Relaxed structures from a DFT study of interstitial H in amorphous Ga-Zn oxide (Ga:Zn = 1:1)

They can include metastable forms and reference structures, such as a clean host or a free molecule. Learned potentials proposed many of the starting structures, and made any amorphous part.

A periodic cell (Ga36HO90Zn36, charge -1), relaxed in r2SCAN:
163
Lattice="12.5286 0 0 0 12.5286 0 0 0 12.5286" pbc="T T T"
Ga 12.121 6.392 0.024
Ga 2.674 7.394 0.136
O 8.837 9.79 0.108
O 2.332 2.604 0.225
O 4.365 0.521 0.455
O 7.39 1.237 0.511
Ga 11.717 3.093 0.544
O 1.78 9.01 0.52
Zn 9.096 4.739 0.628
O 3.225 5.507 0.568
O 9.863 2.859 0.69
O 4.347 8.43 0.656
O 11.471 7.881 0.94
O 5.278 3.679 1.018
O 12.477 4.816 0.991
O 12.118 10.549 1.02
Ga 6.792 6.414 1.589
Ga 0.39 8.905 1.674
Ga 7.854 9.595 1.652
Zn 9.007 1.4 1.806
Zn 9.854 6.873 1.786
O 12.327 2.003 1.885
Zn 6.255 2.313 1.892
Zn 11.954 12.274 1.899
O 7.646 4.832 1.963
O 7.954 7.749 1.965
Ga 4.19 4.739 2.124
Ga 4.288 9.567 2.083
O 6.096 10.131 2.132
O 9.997 12.377 2.11
Zn 1.731 2.301 2.225
O 1.635 7.051 2.17
Zn 4.17 0.142 2.418
Ga 1.127 5.327 2.404
O 3.253 11.005 2.445
O 5.239 6.315 2.586
O 2.485 4.142 2.745
O 5.971 0.641 2.969
O 7.917 2.416 3.135
O 3.082 1.463 3.292
O 8.582 10.126 3.253
Zn 11.201 2.658 3.494
Ga 8.39 4.187 3.529
O 0.676 9.205 3.48
O 0.536 12.282 3.472
O 10.195 4.246 3.618
O 5.114 3.79 3.653
O 10.332 7.439 3.659
Zn 6.522 11.15 3.721
O 3.926 8.699 3.77
Zn 1.812 10.907 3.753
Ga 9.589 11.695 3.786
Ga 5.298 7.496 3.992
Zn 2.032 7.829 3.959
O 0.373 5.303 4.105
Zn 8.663 8.323 4.221
Ga 6.98 1.372 4.429
Zn 11.489 8.94 4.391
O 10.546 0.979 4.533
Ga 3.947 2.536 4.455
O 0.326 2.469 4.577
Zn 11.04 5.828 4.568
O 6.756 8.318 4.632
O 7.952 12.283 4.663
O 7.587 5.195 4.843
O 10.7 10.646 4.823
Ga 12.394 0.697 4.851
Ga 5.788 4.831 5.03
Ga 1.201 3.982 5.109
O 4.685 6.304 5.259
O 5.303 1.67 5.441
O 5.535 11.181 5.433
O 2.952 3.639 5.496
Zn 4.169 9.824 5.553
O 2.409 10.572 5.582
O 7.783 2.352 5.891
O 2.212 7.546 5.883
Zn 9.527 1.593 6.142
O 11.949 7.996 6.072
Zn 4.56 0.046 6.33
O 8.982 7.836 6.322
O 10.51 5.38 6.418
Zn 8.602 5.807 6.502
Zn 6.911 8.206 6.545
Zn 7.405 11.692 6.505
O 12.507 12.453 6.54
O 5.53 4.066 6.649
Zn 10.752 11.306 6.59
Ga 3.757 7.013 6.714
O 2.786 0.518 6.799
O 0.888 4.33 6.904
Ga 6.325 2.402 7.048
O 4.703 8.567 7.04
Ga 1.603 11.472 6.978
Ga 0.965 8.273 7.067
O 10.903 2.487 7.155
Ga 11.608 4.16 7.233
Ga 10.545 8.113 7.238
O 9.254 12.426 7.202
Zn 2.904 4.045 7.382
O 6.899 6.421 7.418
O 7.164 9.943 7.495
O 6.309 0.564 7.619
O 0.586 10.003 7.631
O 10.332 9.909 7.941
Zn 11.938 1.165 8.005
O 3.813 5.713 8.04
Ga 5.708 5.138 8.2
O 3.775 2.61 8.362
Ga 2.48 1.271 8.501
Zn 5.443 9.382 8.626
Ga 8.621 9.939 8.621
O 1.479 7.545 8.665
O 6.4 3.293 8.808
O 11.174 7.444 8.835
O 4.884 11.222 8.947
O 1.823 11.964 8.852
O 0.863 2.019 9.032
O 8.916 5.352 8.964
Zn 9.43 0.382 9.104
O 11.749 4.507 9.081
Zn 11.983 10.589 9.13
Zn 7.712 6.906 9.244
Ga 6.412 12.247 9.283
Ga 10.581 5.863 9.443
O 11.372 12.449 9.456
Zn 8.211 3.672 9.611
Zn 2.439 6.226 9.644
O 8.066 11.44 9.649
Ga 4.934 2.397 9.811
O 8.456 8.559 9.806
Ga 3.316 11.583 9.834
O 6.121 5.877 9.861
O 9.081 2 9.964
Ga 0.459 3.547 10.024
Zn 0.26 8.063 10.086
O 3.425 0.958 10.294
O 1.997 4.442 10.374
O 5.798 8.765 10.44
O 6.089 1.067 10.51
Zn 12.517 0.751 10.775
O 12.119 9.725 10.857
O 4.628 3.755 11.017
O 3.514 7.13 10.958
Ga 5.303 7.079 11.001
Zn 7.573 9.78 11.157
O 3.018 10.503 11.184
O 10.755 6.027 11.296
O 12.137 2.627 11.365
O 0.986 6.87 11.529
O 7.809 3.975 11.618
Zn 8.568 2.115 11.754
H 9.928 6.136 11.835
Zn 4.662 9.799 11.798
O 6.186 11.034 11.798
Ga 2.99 4.109 11.918
O 1.204 0.021 12.043
Ga 6.086 4.39 12.009
Zn 1.179 10.547 12.002
Ga 2.798 0.949 12.098
Ga 6.035 0.244 12.246
O 6.182 6.224 12.402
Zn 10.763 9.688 12.409

A periodic cell (Ga36HO90Zn36, charge -1), relaxed in HSE06:
163
Lattice="12.5286 0 0 0 12.5286 0 0 0 12.5286" pbc="T T T"
Ga 12.12 6.391 0.04
Ga 2.675 7.395 0.128
O 8.836 9.796 0.115
O 2.347 2.605 0.206
O 4.363 0.521 0.442
O 7.382 1.229 0.501
O 1.786 9.006 0.526
Ga 11.718 3.097 0.552
Zn 9.104 4.728 0.623
O 3.234 5.513 0.56
O 9.869 2.84 0.685
O 4.342 8.438 0.654
O 11.482 7.886 0.947
O 5.285 3.684 1.019
O 12.48 4.819 0.999
O 12.126 10.545 1.02
Ga 6.802 6.411 1.58
Ga 0.399 8.904 1.674
Ga 7.852 9.594 1.655
Zn 8.992 1.387 1.797
Zn 9.858 6.882 1.792
O 12.337 2.026 1.896
Zn 6.258 2.308 1.884
Zn 11.943 12.251 1.924
O 7.654 4.836 1.961
O 7.951 7.753 1.954
Ga 4.197 4.749 2.114
Ga 4.295 9.563 2.085
O 6.098 10.127 2.13
O 9.993 12.378 2.128
Zn 1.749 2.321 2.194
O 1.627 7.047 2.183
Zn 4.163 0.148 2.404
Ga 1.127 5.327 2.414
O 3.269 10.999 2.461
O 5.252 6.316 2.578
O 2.496 4.153 2.726
O 5.965 0.642 2.971
O 7.909 2.413 3.132
O 3.082 1.474 3.278
O 8.57 10.13 3.253
Zn 11.213 2.657 3.508
Ga 8.386 4.182 3.522
O 0.679 9.208 3.476
O 0.526 12.274 3.488
O 10.185 4.233 3.621
O 5.109 3.801 3.652
O 10.336 7.439 3.67
Zn 6.513 11.164 3.713
O 3.94 8.69 3.767
Zn 1.818 10.911 3.758
Ga 9.577 11.691 3.795
Ga 5.305 7.487 3.987
Zn 2.038 7.84 3.96
O 0.37 5.275 4.106
Zn 8.669 8.332 4.221
Ga 6.974 1.374 4.427
Ga 3.944 2.546 4.438
Zn 11.502 8.938 4.401
O 10.542 0.972 4.543
O 0.313 2.455 4.611
Zn 11.036 5.812 4.564
O 6.763 8.292 4.63
O 7.946 12.287 4.66
O 7.584 5.173 4.844
O 10.68 10.636 4.826
Ga 12.382 0.688 4.859
Ga 5.787 4.826 5.031
Ga 1.188 3.966 5.123
O 4.691 6.302 5.254
O 5.297 1.681 5.429
O 5.527 11.188 5.428
O 2.942 3.637 5.479
Zn 4.171 9.821 5.552
O 2.419 10.589 5.589
O 7.774 2.34 5.892
O 2.217 7.558 5.891
O 11.955 8.011 6.09
Zn 9.524 1.588 6.153
Zn 4.552 0.061 6.316
O 8.99 7.833 6.334
O 10.514 5.366 6.419
Zn 8.607 5.809 6.489
Zn 6.916 8.2 6.541
Zn 7.39 11.698 6.503
O 12.501 12.443 6.544
O 5.525 4.066 6.648
Zn 10.739 11.304 6.589
Ga 3.764 7.015 6.703
O 2.781 0.521 6.811
O 0.883 4.31 6.911
Ga 6.319 2.403 7.04
O 4.708 8.561 7.037
Ga 1.603 11.475 6.982
Ga 0.97 8.276 7.079
O 10.895 2.484 7.175
Ga 11.605 4.152 7.242
Ga 10.549 8.118 7.247
O 9.244 12.42 7.206
Zn 2.924 4.041 7.362
O 6.906 6.414 7.42
O 7.163 9.94 7.489
O 6.291 0.569 7.616
O 0.6 10.003 7.643
O 10.326 9.909 7.947
Zn 11.95 1.164 8.004
O 3.818 5.717 8.024
Ga 5.711 5.142 8.194
O 3.766 2.613 8.372
Ga 2.48 1.271 8.508
Zn 5.445 9.387 8.623
Ga 8.614 9.94 8.614
O 1.471 7.539 8.669
O 6.394 3.296 8.797
O 11.169 7.438 8.835
O 1.827 11.966 8.85
O 0.866 2.018 9.046
O 8.924 5.349 8.984
O 4.881 11.221 8.953
Zn 9.43 0.371 9.113
O 11.752 4.508 9.086
Zn 11.984 10.594 9.135
Zn 7.716 6.896 9.248
Ga 6.401 12.251 9.276
Ga 10.586 5.86 9.447
O 11.372 12.455 9.458
Zn 8.203 3.667 9.612
Zn 2.455 6.23 9.635
O 8.05 11.438 9.636
Ga 4.936 2.406 9.805
O 8.441 8.566 9.796
Ga 3.313 11.583 9.831
O 6.112 5.881 9.855
O 9.06 1.99 9.962
Ga 0.463 3.552 10.026
Zn 0.259 8.051 10.098
O 3.426 0.953 10.286
O 1.993 4.452 10.378
O 5.795 8.758 10.437
O 6.075 1.066 10.499
Zn 12.52 0.768 10.773
O 12.123 9.723 10.855
O 4.632 3.75 11.022
O 3.518 7.129 10.959
Ga 5.304 7.079 11
Zn 7.579 9.792 11.156
O 3.02 10.506 11.177
O 10.763 6.055 11.295
O 12.145 2.642 11.373
O 0.984 6.871 11.55
O 7.8 3.97 11.616
Zn 8.57 2.122 11.755
H 9.943 6.177 11.824
Zn 4.663 9.796 11.785
O 6.185 11.037 11.794
Ga 2.993 4.118 11.912
O 1.214 0.025 12.028
Ga 6.085 4.391 12.012
Zn 1.183 10.545 12.002
Ga 2.802 0.95 12.082
Ga 6.029 0.244 12.232
O 6.186 6.223 12.396
Zn 10.77 9.683 12.413

A periodic cell (Ga36HO90Zn36, charge -1), relaxed in r2SCAN:
163
Lattice="12.5286 0 0 0 12.5286 0 0 0 12.5286" pbc="T T T"
O 2.224 2.645 0.039
Ga 11.948 6.175 0
Zn 9.077 4.45 0.093
O 8.736 10.272 0.232
Zn 10.377 11.303 0.222
Ga 0.425 2.983 0.441
O 1.454 8.494 0.353
O 4.298 0.639 0.528
O 7.314 1 0.489
O 9.699 2.61 0.484
O 3.373 5.334 0.646
Ga 2.871 7.284 0.551
O 4.332 8.474 0.778
O 0.35 4.812 0.926
O 5.615 3.795 1.103
O 12.083 10.463 1.066
O 11.492 7.382 1.291
Ga 6.861 6.468 1.433
Ga 0.15 8.809 1.605
Zn 12.327 12.4 1.61
Zn 8.978 1.247 1.714
O 8.361 5.328 1.736
O 7.953 7.903 1.675
Ga 7.861 9.751 1.725
Zn 6.275 2.188 1.78
O 12.446 2.048 1.908
Zn 9.72 7.105 2.006
O 10.089 12.312 2.083
Ga 4.281 4.59 2.177
Ga 4.367 9.665 2.164
O 6.117 10.296 2.163
O 2.225 6.858 2.366
O 3.219 11.035 2.37
Zn 4.176 0.17 2.498
Ga 1.357 5.26 2.474
O 5.449 6.217 2.583
O 2.566 3.911 2.78
O 6.012 0.688 2.999
Zn 1.597 1.997 2.976
O 7.974 2.521 2.983
Ga 8.533 4.283 3.327
O 8.644 10.139 3.347
Zn 11.236 2.712 3.393
O 0.682 9.093 3.392
O 0.642 12.412 3.402
O 10.324 4.338 3.535
O 3.194 1.312 3.654
O 5.118 3.732 3.716
Zn 1.755 10.865 3.658
O 10.302 7.508 3.816
O 4.033 8.733 3.779
Zn 6.558 11.276 3.768
Ga 9.689 11.724 3.81
Ga 5.357 7.462 3.942
Zn 2.12 7.869 4.001
O 0.462 5.328 4.103
O 10.551 1.048 4.428
Ga 7.073 1.484 4.392
Zn 8.708 8.471 4.44
Zn 11.551 8.969 4.465
O 0.379 2.475 4.564
O 7.638 5.219 4.646
Zn 11.131 5.879 4.605
O 6.788 8.289 4.622
O 8.026 12.367 4.628
Ga 3.987 2.566 4.684
Ga 12.326 0.667 4.821
O 10.885 10.747 4.828
Ga 5.865 4.85 4.979
Ga 1.164 4.028 5.237
O 4.701 6.285 5.202
O 5.415 1.665 5.503
Zn 4.224 9.834 5.528
O 2.462 10.594 5.453
O 5.612 11.173 5.457
O 2.896 3.623 5.682
O 7.885 2.394 5.861
O 2.215 7.588 5.906
Zn 9.588 1.545 6.139
O 11.907 7.924 6.122
O 8.912 7.83 6.344
Zn 4.689 0.032 6.394
O 10.44 5.437 6.405
Zn 8.545 5.817 6.385
O 0.062 0.029 6.506
Zn 7.527 11.674 6.501
O 5.667 4.06 6.586
Zn 6.845 8.173 6.567
Ga 3.758 6.971 6.682
Zn 10.953 11.126 6.718
Ga 1.674 11.53 6.828
O 2.914 0.479 6.856
Ga 6.432 2.386 7.038
O 0.77 4.516 6.961
Ga 0.938 8.334 7.049
O 4.732 8.53 6.963
O 10.929 2.545 7.071
O 9.371 12.341 7.117
Ga 11.487 4.26 7.335
Ga 10.48 7.954 7.297
O 0.473 10.127 7.352
O 6.946 6.369 7.459
O 7.139 9.933 7.504
O 6.418 0.528 7.629
Zn 2.721 4.08 7.608
O 10.256 9.755 7.932
Zn 11.984 1.272 7.989
O 3.838 5.692 7.991
Ga 5.684 5.102 8.142
O 3.803 2.604 8.405
Ga 2.523 1.237 8.534
Zn 5.404 9.39 8.565
Ga 8.593 9.835 8.646
O 0.987 2.201 8.739
O 1.373 7.75 8.701
O 6.428 3.246 8.781
O 1.829 11.849 8.797
O 4.828 11.231 8.932
Zn 9.506 0.246 9.032
O 10.904 7.318 8.951
Zn 12.519 10.939 9.132
O 11.599 4.375 9.194
O 8.971 5.339 9.237
Ga 6.41 12.187 9.273
O 11.444 0.041 9.379
Zn 7.723 6.798 9.36
Zn 8.297 3.609 9.519
O 8.068 11.4 9.648
O 8.986 1.868 9.837
Ga 4.994 2.387 9.784
O 6.015 5.747 9.866
Ga 10.648 5.789 9.944
Zn 1.862 6.393 9.924
Zn 12.357 8.244 9.948
O 8.185 8.575 9.916
Ga 3.278 11.519 9.883
Ga 0.398 3.402 9.995
O 3.307 0.872 10.345
O 1.892 4.444 10.346
O 5.383 8.641 10.311
O 6.038 1 10.523
O 12.365 9.94 10.688
O 0.054 6.522 10.884
Ga 5.052 6.954 10.857
O 4.61 3.632 11.08
O 3.264 6.894 11.198
Zn 7.655 9.939 11.222
Zn 11.643 0.392 11.35
O 12.103 2.538 11.421
O 2.967 10.658 11.402
Zn 8.228 1.766 11.521
O 7.658 3.732 11.502
O 6.038 10.949 11.69
Ga 2.99 4.176 11.802
O 10.339 5.587 11.805
Zn 4.556 9.671 11.756
Ga 6.053 4.433 11.914
Ga 2.674 0.843 12.146
Zn 1.101 10.415 12.065
Ga 5.865 0.119 12.244
O 6.141 6.261 12.299
O 1.071 0.01 12.432
H 10.508 2.418 12.507

A periodic cell (Ga36HO90Zn36, charge -1), relaxed in HSE06:
163
Lattice="12.5286 0 0 0 12.5286 0 0 0 12.5286" pbc="T T T"
O 2.224 2.65 0.035
Ga 11.947 6.173 0.004
Zn 9.08 4.45 0.093
O 8.729 10.253 0.244
Zn 10.373 11.283 0.238
Ga 0.43 2.99 0.441
O 1.458 8.481 0.359
O 4.295 0.636 0.52
O 7.301 0.999 0.477
O 9.696 2.602 0.472
Ga 2.878 7.283 0.558
O 3.371 5.332 0.651
O 4.326 8.48 0.782
O 0.356 4.818 0.926
O 5.599 3.782 1.106
O 12.091 10.455 1.07
O 11.496 7.387 1.286
Ga 6.864 6.463 1.429
Ga 0.159 8.806 1.603
Zn 12.349 12.395 1.603
Zn 8.97 1.233 1.699
O 8.349 5.318 1.732
O 7.954 7.894 1.674
Ga 7.855 9.739 1.734
Zn 6.282 2.18 1.78
O 12.454 2.062 1.907
Zn 9.726 7.122 2.004
O 10.076 12.307 2.096
Ga 4.281 4.593 2.176
Ga 4.372 9.658 2.17
O 6.119 10.28 2.175
O 2.23 6.851 2.37
O 3.235 11.027 2.386
Zn 4.174 0.172 2.487
Ga 1.364 5.258 2.473
O 5.453 6.22 2.577
O 2.571 3.915 2.776
O 6.012 0.684 3.004
Zn 1.596 2.004 2.982
O 7.97 2.515 2.982
Ga 8.527 4.276 3.319
Zn 11.244 2.708 3.398
O 0.687 9.089 3.389
O 8.637 10.133 3.35
O 0.642 12.412 3.404
O 10.315 4.327 3.519
O 3.201 1.321 3.641
O 5.118 3.744 3.715
Zn 1.763 10.87 3.666
O 10.308 7.505 3.815
O 4.044 8.725 3.78
Zn 6.556 11.279 3.77
Ga 9.684 11.715 3.812
Ga 5.363 7.455 3.94
Zn 2.126 7.871 4.002
O 0.463 5.31 4.095
O 10.557 1.047 4.432
Ga 7.076 1.479 4.391
Zn 8.714 8.468 4.444
Zn 11.564 8.963 4.472
O 0.382 2.467 4.568
O 7.639 5.203 4.642
Zn 11.125 5.86 4.591
O 6.795 8.266 4.621
O 8.027 12.365 4.624
Ga 3.992 2.573 4.665
Ga 12.326 0.663 4.818
O 10.871 10.737 4.829
Ga 5.869 4.848 4.981
Ga 1.165 4.021 5.232
O 4.71 6.284 5.2
O 5.415 1.678 5.495
Zn 4.225 9.832 5.528
O 2.468 10.606 5.462
O 5.603 11.181 5.455
O 2.897 3.619 5.663
O 7.881 2.382 5.859
O 2.219 7.596 5.913
Zn 9.593 1.548 6.14
O 11.911 7.939 6.14
O 8.925 7.83 6.348
Zn 4.683 0.05 6.382
O 10.448 5.416 6.392
Zn 8.557 5.822 6.372
O 0.061 0.022 6.498
Zn 7.515 11.681 6.502
O 5.676 4.064 6.586
Zn 6.849 8.171 6.564
Ga 3.765 6.976 6.673
Zn 10.934 11.136 6.713
Ga 1.673 11.533 6.835
O 2.911 0.479 6.875
Ga 6.432 2.39 7.03
O 0.774 4.493 6.954
O 4.735 8.528 6.962
O 10.927 2.546 7.083
Ga 0.944 8.339 7.059
O 9.357 12.346 7.116
Ga 11.494 4.255 7.336
Ga 10.483 7.975 7.305
O 0.488 10.128 7.363
O 6.961 6.369 7.456
O 7.135 9.931 7.502
O 6.402 0.538 7.626
Zn 2.746 4.079 7.583
O 10.242 9.766 7.933
Zn 12 1.273 7.981
O 3.852 5.693 7.968
Ga 5.693 5.117 8.133
O 3.796 2.604 8.419
Ga 2.52 1.237 8.548
Zn 5.398 9.394 8.567
Ga 8.581 9.84 8.644
O 1.363 7.743 8.705
O 0.987 2.197 8.759
O 6.426 3.253 8.77
O 1.831 11.852 8.798
O 4.824 11.23 8.944
Zn 9.498 0.248 9.031
O 10.887 7.325 8.954
Zn 12.526 10.952 9.137
O 11.613 4.391 9.189
O 8.979 5.339 9.258
Ga 6.395 12.196 9.265
O 11.435 0.043 9.363
Zn 7.732 6.797 9.365
Zn 8.286 3.615 9.527
O 8.048 11.405 9.638
O 8.965 1.867 9.829
Ga 5.005 2.41 9.776
O 6.016 5.759 9.854
Ga 10.655 5.794 9.947
Zn 12.347 8.246 9.944
O 8.174 8.587 9.911
Ga 3.273 11.522 9.886
Ga 0.4 3.411 9.997
Zn 1.851 6.406 9.951
O 5.369 8.63 10.308
O 3.291 0.863 10.351
O 1.884 4.453 10.365
O 6.014 1.003 10.511
O 12.369 9.941 10.684
O 0.038 6.528 10.889
Ga 5.053 6.947 10.855
O 4.611 3.643 11.078
O 3.273 6.883 11.21
Zn 7.659 9.956 11.223
Zn 11.617 0.401 11.338
O 12.108 2.559 11.425
O 2.965 10.646 11.39
Zn 8.243 1.777 11.528
O 7.65 3.735 11.511
Zn 4.555 9.668 11.749
O 6.034 10.954 11.698
Ga 2.992 4.179 11.804
O 10.345 5.584 11.809
Ga 6.047 4.423 11.934
Ga 2.672 0.852 12.145
Zn 1.101 10.411 12.062
Ga 5.855 0.125 12.228
O 6.14 6.249 12.298
O 1.085 0.012 12.448
H 10.511 2.413 12.51

A periodic cell (Ga36O90Zn36), relaxed in r2SCAN:
162
Lattice="12.5286 0 0 0 12.5286 0 0 0 12.5286" pbc="T T T"
O 2.139 2.67 0
Zn 9.238 4.315 0.15
O 8.589 10.18 0.207
O 1.489 8.547 0.318
Ga 0.273 3.01 0.392
O 4.253 0.648 0.469
O 7.335 1.001 0.452
O 9.828 2.54 0.531
Ga 2.881 7.288 0.504
O 3.352 5.343 0.605
Zn 10.287 10.613 0.742
O 4.327 8.485 0.771
O 0.251 4.81 0.943
O 12.121 10.457 1.047
O 5.651 3.816 1.086
O 11.458 7.455 1.205
Ga 6.875 6.385 1.419
Ga 0.225 8.757 1.608
Zn 12.322 12.412 1.619
Zn 9.085 1.287 1.724
Zn 6.361 2.2 1.721
O 8.412 5.309 1.726
O 7.912 7.849 1.708
Ga 7.727 9.673 1.74
O 12.471 1.986 1.849
Zn 9.709 7.061 1.987
O 10.171 12.248 1.971
Ga 4.291 4.589 2.137
Ga 4.305 9.663 2.159
O 6.059 10.286 2.21
O 2.126 6.892 2.294
O 3.182 11.052 2.344
Zn 4.131 0.207 2.423
Ga 1.336 5.255 2.439
O 5.434 6.215 2.555
O 2.565 3.925 2.729
Zn 1.615 2.056 2.91
O 5.964 0.72 2.966
O 7.976 2.505 2.996
O 8.811 10.068 3.177
Zn 11.227 2.69 3.28
Ga 8.547 4.265 3.319
O 0.686 9.091 3.383
O 0.634 12.376 3.381
O 10.337 4.306 3.547
O 3.164 1.31 3.628
O 5.114 3.734 3.685
Zn 1.764 10.863 3.68
Zn 6.417 11.379 3.733
Ga 9.693 11.699 3.749
O 10.327 7.476 3.779
O 4.011 8.721 3.771
Ga 5.378 7.479 3.901
Zn 2.118 7.836 3.985
O 0.484 5.328 4.096
O 10.532 1.008 4.34
Ga 7.057 1.478 4.362
Zn 8.73 8.458 4.384
Zn 11.545 8.943 4.448
O 0.359 2.47 4.493
O 8.007 12.316 4.535
Ga 3.994 2.558 4.637
O 7.638 5.215 4.621
Zn 11.142 5.859 4.577
O 6.802 8.333 4.573
Ga 12.321 0.668 4.771
O 10.886 10.732 4.781
Ga 5.861 4.852 4.945
Ga 1.155 3.997 5.209
O 4.722 6.307 5.17
O 5.4 1.657 5.483
Zn 4.219 9.836 5.525
O 2.459 10.595 5.467
O 5.589 11.193 5.461
O 2.899 3.624 5.624
O 7.875 2.363 5.832
O 2.213 7.58 5.891
Zn 9.581 1.521 6.064
O 11.904 7.903 6.108
O 8.921 7.84 6.303
Zn 4.666 0.045 6.416
O 10.438 5.454 6.376
Zn 8.538 5.82 6.356
O 0.043 0.041 6.463
Zn 6.858 8.192 6.522
Zn 7.505 11.655 6.454
O 5.657 4.063 6.555
Ga 3.78 6.992 6.643
Zn 10.93 11.095 6.661
Ga 1.645 11.534 6.826
O 2.883 0.484 6.869
Ga 6.425 2.386 7.006
O 10.892 2.538 7.021
O 0.771 4.399 6.959
Ga 0.933 8.337 7.02
O 4.74 8.545 6.953
O 9.364 12.326 7.068
Ga 11.46 4.251 7.281
Ga 10.476 7.933 7.283
O 0.422 10.128 7.287
O 6.935 6.389 7.41
Zn 2.793 4.115 7.528
O 7.145 9.929 7.481
O 6.415 0.525 7.596
Zn 11.93 1.254 7.916
O 10.27 9.748 7.928
O 3.85 5.723 7.958
Ga 5.693 5.119 8.107
O 3.751 2.624 8.397
Ga 2.486 1.252 8.523
Zn 5.415 9.386 8.559
Ga 8.596 9.828 8.629
O 6.402 3.248 8.746
O 1.348 7.802 8.692
O 1.766 11.807 8.79
O 0.883 2.051 8.903
O 4.809 11.223 8.902
Zn 9.444 0.248 8.975
O 10.862 7.293 8.954
O 11.599 4.434 9.123
O 8.911 5.276 9.127
Zn 12.426 10.826 9.063
Ga 6.396 12.194 9.243
Zn 7.72 6.787 9.305
O 11.404 12.524 9.354
Zn 8.25 3.548 9.535
O 8.041 11.38 9.63
Ga 4.981 2.407 9.748
O 8.966 1.818 9.849
O 6.018 5.76 9.833
Ga 3.255 11.518 9.838
Ga 0.466 3.564 9.889
Ga 10.53 5.745 9.885
Zn 1.944 6.462 9.892
O 8.204 8.546 9.88
Zn 12.317 8.19 9.956
O 2.003 4.492 10.24
O 3.243 0.864 10.307
O 5.468 8.687 10.345
O 5.964 0.992 10.463
O 12.242 9.918 10.678
Zn 12.344 0.758 10.816
O 0.185 6.533 10.916
Ga 5.113 6.982 10.861
O 4.627 3.614 11.086
O 3.319 6.981 11.168
Zn 7.507 9.868 11.153
O 12.158 2.665 11.274
O 2.931 10.68 11.373
O 7.727 3.755 11.499
Zn 8.546 1.851 11.668
O 10.327 5.599 11.746
O 5.996 10.974 11.719
Ga 2.991 4.16 11.773
Zn 4.519 9.7 11.756
Ga 6.103 4.411 11.882
Zn 1.091 10.328 11.937
Ga 2.645 0.893 12.1
Ga 5.877 0.179 12.193
O 0.956 0.076 12.26
O 6.159 6.243 12.279
Ga 11.927 6.193 12.481
